Relaxed crystal structures

Pb2Ru2O7 (Fd-3m), relaxed in r2SCAN:
{"group": "Fd-3m", "origin": 2, "cell": {"a": 10.333}, "sites": [["Pb", "16d", 0.5, 0.5, 0.5], ["Ru", "16c", 0, 0, 0], ["O", "48f", 0.3219, 0.125, 0.125], ["O", "8b", 0.375, 0.375, 0.375]]}

Pb4Ru4O13 (F-43m), relaxed in r2SCAN:
{"group": "F-43m", "cell": {"a": 10.29}, "sites": [["Pb", "16e", 0.8772, 0.8772, 0.8772], ["Ru", "16e", 0.3752, 0.3752, 0.3752], ["O", "24f", 0.3052, 0, 0], ["O", "24g", 0.4494, 0.25, 0.25], ["O", "4d", 0.75, 0.75, 0.75]]}

Pb4Ru4O13 (Pmma), relaxed in r2SCAN:
{"group": "Pmma", "cell": {"a": 7.3, "b": 7.263, "c": 10.314}, "sites": [["Ru", "2a", 0, 0, 0], ["Ru", "2d", 0, 0.5, 0.5], ["Ru", "4k", 0.25, 0.2493, 0.7476], ["Pb", "2c", 0, 0, 0.5], ["Pb", "2b", 0, 0.5, 0], ["Pb", "4k", 0.25, 0.2568, 0.241], ["O", "2e", 0.25, 0, 0.3489], ["O", "2e", 0.25, 0, 0.0691], ["O", "2e", 0.25, 0, 0.6757], ["O", "2f", 0.25, 0.5, 0.4305], ["O", "2f", 0.25, 0.5, 0.8224], ["O", "8l", 0.0552, 0.1962, 0.8756], ["O", "8l", 0.5531, 0.6954, 0.3739]]}

Ag2Ru2O7 (Fd-3m), relaxed in r2SCANh:
{"group": "Fd-3m", "origin": 2, "cell": {"a": 10.065}, "sites": [["Ag", "16d", 0.5, 0.5, 0.5], ["Ru", "16c", 0, 0, 0], ["O", "48f", 0.3196, 0.125, 0.125], ["O", "8b", 0.375, 0.375, 0.375]]}

Tl4Ru4O13 (F-43m), relaxed in r2SCAN:
{"group": "F-43m", "cell": {"a": 10.233}, "sites": [["Tl", "16e", 0.8776, 0.8776, 0.8776], ["Ru", "16e", 0.3746, 0.3746, 0.3746], ["O", "24f", 0.3056, 0, 0], ["O", "24g", 0.4441, 0.25, 0.25], ["O", "4d", 0.75, 0.75, 0.75]]}

Pb3Ru3O10 (Imm2), relaxed in r2SCAN:
{"group": "Imm2", "cell": {"a": 7.295, "b": 21.871, "c": 10.327}, "sites": [["Pb", "4d", 0, 0.084, 0.127], ["Pb", "4d", 0, 0.2559, 0.132], ["Pb", "4d", 0, 0.416, 0.1093], ["Pb", "4c", 0.2523, 0, 0.872], ["Pb", "8e", 0.2463, 0.3293, 0.881], ["Ru", "4d", 0, 0.0827, 0.6256], ["Ru", "4d", 0, 0.2506, 0.6258], ["Ru", "4d", 0, 0.4172, 0.6262], ["Ru", "4c", 0.248, 0, 0.3727], ["Ru", "8e", 0.2507, 0.3351, 0.3769], ["O", "2a", 0, 0, 0.6997], ["O", "4d", 0, 0.3333, 0.6942], ["O", "2a", 0, 0, 0.3], ["O", "4d", 0, 0.3332, 0.3086], ["O", "8e", 0.1909, 0.0641, 0.5], ["O", "8e", 0.1943, 0.269, 0.5016], ["O", "8e", 0.1955, 0.3995, 0.4999], ["O", "2b", 0, 0.5, 0.9426], ["O", "4d", 0, 0.1657, 0.9434], ["O", "2b", 0, 0.5, 0.5541], ["O", "4d", 0, 0.167, 0.5551], ["O", "8e", 0.1974, 0.1006, 0.7504], ["O", "8e", 0.1964, 0.2325, 0.7513], ["O", "8e", 0.1957, 0.4344, 0.7502], ["O", "4d", 0, 0.1782, 0.2669], ["O", "2b", 0, 0.5, 0.2182], ["O", "2a", 0, 0, -0.0007]]}

Pb3Ru3O10 (I-4m2), relaxed in r2SCAN:
{"group": "I-4m2", "cell": {"a": 7.283, "c": 31.003}, "sites": [["Pb", "8i", 0.2457, 0, 0.292], ["Pb", "8i", 0.24, 0, 0.6274], ["Pb", "8i", 0.2515, 0, 0.9571], ["Ru", "8i", 0.25, 0, 0.1248], ["Ru", "8i", 0.2501, 0, 0.4587], ["Ru", "8i", 0.2494, 0, 0.7917], ["O", "4e", 0, 0, 0.0995], ["O", "4e", 0, 0, 0.2329], ["O", "4e", 0, 0, 0.434], ["O", "16j", 0.1922, 0.192, 0.167], ["O", "8g", 0.3067, 0.3067, 0], ["O", "4f", 0, 0.5, 0.312], ["O", "4f", 0, 0.5, 0.6487], ["O", "4f", 0, 0.5, 0.5198], ["O", "8h", 0.2015, 0.7015, 0.25], ["O", "16j", 0.1974, 0.3011, 0.5838], ["O", "4f", 0, 0.5, 0.0949], ["O", "2d", 0, 0.5, 0.75], ["O", "2a", 0, 0, 0]]}

Pb3Ru3O10 (P23), relaxed in r2SCAN:
{"group": "P23", "cell": {"a": 9.45}, "sites": [["Pb", "4e", 0.1318, 0.1318, 0.1318], ["Pb", "4e", 0.7541, 0.7541, 0.7541], ["Pb", "4e", 0.3287, 0.3287, 0.3287], ["Ru", "6h", 0.1531, 0.5, 0], ["Ru", "6g", 0.3528, 0, 0.5], ["O", "4e", 0.8925, 0.8925, 0.8925], ["O", "6f", 0.3615, 0, 0], ["O", "6i", 0.1523, 0.5, 0.5], ["O", "12j", 0.3537, 0.9969, 0.2956], ["O", "12j", 0.1543, 0.4956, 0.2098]]}

Pb3Ru3O10 (I41/amd), relaxed in r2SCAN:
{"group": "I4_1/amd", "origin": 1, "cell": {"a": 7.284, "c": 31.041}, "sites": [["Pb", "8d", 0, 0.25, 0.625], ["Pb", "16h", 0, 0.2533, 0.2888], ["Ru", "8c", 0, 0.25, 0.125], ["Ru", "16h", 0, 0.2488, 0.4577], ["O", "8e", 0, 0, 0.1032], ["O", "8e", 0, 0, 0.2315], ["O", "8e", 0, 0, 0.4339], ["O", "32i", 0.1973, 0.1974, 0.1667], ["O", "16g", 0.307, 0.307, 0], ["O", "8e", 0, 0, 0.3256]]}

Tl2Ru2O7 (Fd-3m), relaxed in r2SCAN:
{"group": "Fd-3m", "origin": 2, "cell": {"a": 10.218}, "sites": [["Tl", "16d", 0.5, 0.5, 0.5], ["Ru", "16c", 0, 0, 0], ["O", "48f", 0.3255, 0.125, 0.125], ["O", "8b", 0.375, 0.375, 0.375]]}

Tl7Ru8O28 (R-3m), relaxed in r2SCAN:
{"group": "R-3m", "cell": {"a": 7.22, "c": 35.226}, "sites": [["Tl", "3b", 0, 0, 0.5], ["Tl", "18h", 0.1661, 0.8339, 0.0798], ["Ru", "6c", 0, 0, 0.2493], ["Ru", "9e", 0.5, 0, 0], ["Ru", "9d", 0.5, 0, 0.5], ["O", "18h", 0.7985, 0.2015, 0.1128], ["O", "18h", 0.7996, 0.2004, 0.6124], ["O", "18h", 0.207, 0.793, 0.0118], ["O", "18h", 0.2004, 0.7996, 0.5118], ["O", "6c", 0, 0, 0.0665], ["O", "6c", 0, 0, 0.5657]]}

Tl3Ru4O14 (C2), relaxed in r2SCAN:
{"group": "C2", "cell": {"a": 12.475, "b": 7.189, "c": 7.205, "beta": 125.28}, "sites": [["Tl", "2a", 0, 0, 0], ["Tl", "4c", 0.2401, 0.7462, 0.5134], ["Ru", "2a", 0, 0.4958, 0], ["Ru", "2b", 0, 0.489, 0.5], ["Ru", "4c", 0.2497, 0.242, 0.996], ["O", "4c", 0.0735, 0.4964, 0.3227], ["O", "4c", 0.1233, 0.3091, 0.692], ["O", "4c", 0.124, 0.6917, 0.0716], ["O", "4c", 0.1252, 0.2947, 0.0765], ["O", "4c", 0.126, 0.6888, 0.6799], ["O", "4c", 0.1385, 0.0003, 0.3627], ["O", "4c", 0.1853, 0.9941, 0.9379]]}

Tl4Ru4O13 (Pmma), relaxed in r2SCAN:
{"group": "Pmma", "cell": {"a": 7.246, "b": 7.237, "c": 10.262}, "sites": [["Ru", "2a", 0, 0, 0], ["Ru", "2d", 0, 0.5, 0.5], ["Ru", "4k", 0.25, 0.2494, 0.7499], ["Tl", "2c", 0, 0, 0.5], ["Tl", "2b", 0, 0.5, 0], ["Tl", "4k", 0.25, 0.2582, 0.2447], ["O", "2e", 0.25, 0, 0.3836], ["O", "2e", 0.25, 0, 0.0722], ["O", "2e", 0.25, 0, 0.6704], ["O", "2f", 0.25, 0.5, 0.4363], ["O", "2f", 0.25, 0.5, 0.8082], ["O", "8l", 0.0591, 0.1881, 0.8729], ["O", "8l", 0.5507, 0.6991, 0.3757]]}

Tl4Ru4O13 (R-3m), relaxed in r2SCAN:
{"group": "R-3m", "cell": {"a": 7.27, "c": 35.26}, "sites": [["Ru", "3a", 0, 0, 0], ["Ru", "3b", 0, 0, 0.5], ["Ru", "18h", 0.1667, 0.8333, 0.0841], ["Tl", "6c", 0, 0, 0.254], ["Tl", "9e", 0.5, 0, 0], ["Tl", "9d", 0.5, 0, 0.5], ["O", "18h", 0.8686, 0.1314, 0.0975], ["O", "18h", 0.8733, 0.1267, 0.5926], ["O", "18h", 0.1257, 0.8743, 0.0317], ["O", "18h", 0.135, 0.865, 0.5282], ["O", "6c", 0, 0, 0.1869]]}
